Relaxed structures from a DFT study of gaseous SbH2(iPr); name: dihydrido(isopropyl)antimony

They can include metastable forms and fragments. An ion may have rearranged or come apart. Learned potentials proposed many of the starting structures.

The neutral form of SbH2(iPr) (3 C, 9 H and 1 Sb atoms, singlet), relaxed in ωB97X-D3(BJ):
13
pbc="F F F"
Sb 0.6 1.571 1.303
H 1.933 1.532 0.238
H 1.383 0.544 2.418
C -1.038 0.541 -1.017
C -0.444 -0.016 0.279
C 0.431 -1.242 0.029
H -1.702 1.401 -0.833
H -1.628 -0.23 -1.544
H -0.243 0.872 -1.707
H -1.269 -0.291 0.959
H 0.831 -1.657 0.967
H -0.143 -2.038 -0.478
H 1.289 -0.988 -0.615

The cation of SbH2(iPr) (3 C, 9 H and 1 Sb atoms, charge +1, doublet), relaxed in ωB97X-D3(BJ):
13
pbc="F F F"
Sb 0.718 1.36 1.275
H 1.987 1.776 0.252
H 1.499 0.612 2.563
C -1.063 0.555 -1.043
C -0.52 -0.072 0.233
C 0.422 -1.257 0.031
H -1.723 1.411 -0.842
H -1.659 -0.206 -1.573
H -0.257 0.872 -1.723
H -1.321 -0.304 0.95
H 0.795 -1.682 0.976
H -0.152 -2.054 -0.476
H 1.275 -1.011 -0.623

The anion of SbH2(iPr) (3 C, 9 H and 1 Sb atoms, charge -1, doublet), relaxed in ωB97X-D3(BJ):
13
pbc="F F F"
Sb 0.807 0.633 1.961
H 1.946 0.783 0.663
H 2.223 -0.028 2.903
C -0.723 1.089 -0.775
C -0.596 -0.081 0.188
C -0.078 -1.335 -0.495
H -1.163 1.976 -0.287
H -1.347 0.855 -1.668
H 0.274 1.388 -1.151
H -1.56 -0.279 0.691
H -0.013 -2.181 0.211
H -0.711 -1.656 -1.353
H 0.942 -1.165 -0.888

The neutral form of SbH(iPr) (3 C, 8 H and 1 Sb atoms, doublet), relaxed in ωB97X-D3(BJ):
12
pbc="F F F"
Sb -1.777 1.367 0.635
H -0.601 1.708 1.827
C 0.788 0.652 -0.87
C -0.471 -0.043 -0.358
C -0.132 -1.211 0.566
H 1.431 -0.058 -1.404
H 1.369 1.064 -0.039
H 0.556 1.472 -1.554
H -1.049 -0.414 -1.21
H -1.028 -1.731 0.915
H 0.5 -1.942 0.047
H 0.417 -0.863 1.446

The cation of SbH(iPr) (3 C, 8 H and 1 Sb atoms, charge +1, singlet), relaxed in ωB97X-D3(BJ):
12
pbc="F F F"
Sb -1.753 1.013 -0.603
H -1.618 1.375 1.05
C 0.708 0.839 -0.623
C -0.188 -0.405 -0.485
C 0.017 -1.223 0.777
H 1.322 0.83 -1.523
H 1.284 1.029 0.281
H 0.166 1.858 -0.763
H -0.171 -1.007 -1.391
H -0.73 -2.013 0.858
H 1.001 -1.697 0.752
H -0.04 -0.599 1.671

The anion of SbH(iPr) (3 C, 8 H and 1 Sb atoms, charge -1, singlet), relaxed in ωB97X-D3(BJ):
12
pbc="F F F"
Sb -1.415 1.757 0.545
H -1.33 1.473 2.245
C 0.427 0.265 -1.382
C 0.213 0.334 0.126
C -0.053 -1.056 0.693
H 1.241 -0.426 -1.651
H 0.669 1.25 -1.796
H -0.484 -0.087 -1.881
H 1.12 0.736 0.589
H 0.773 -1.755 0.47
H -0.187 -1.022 1.777
H -0.973 -1.468 0.266
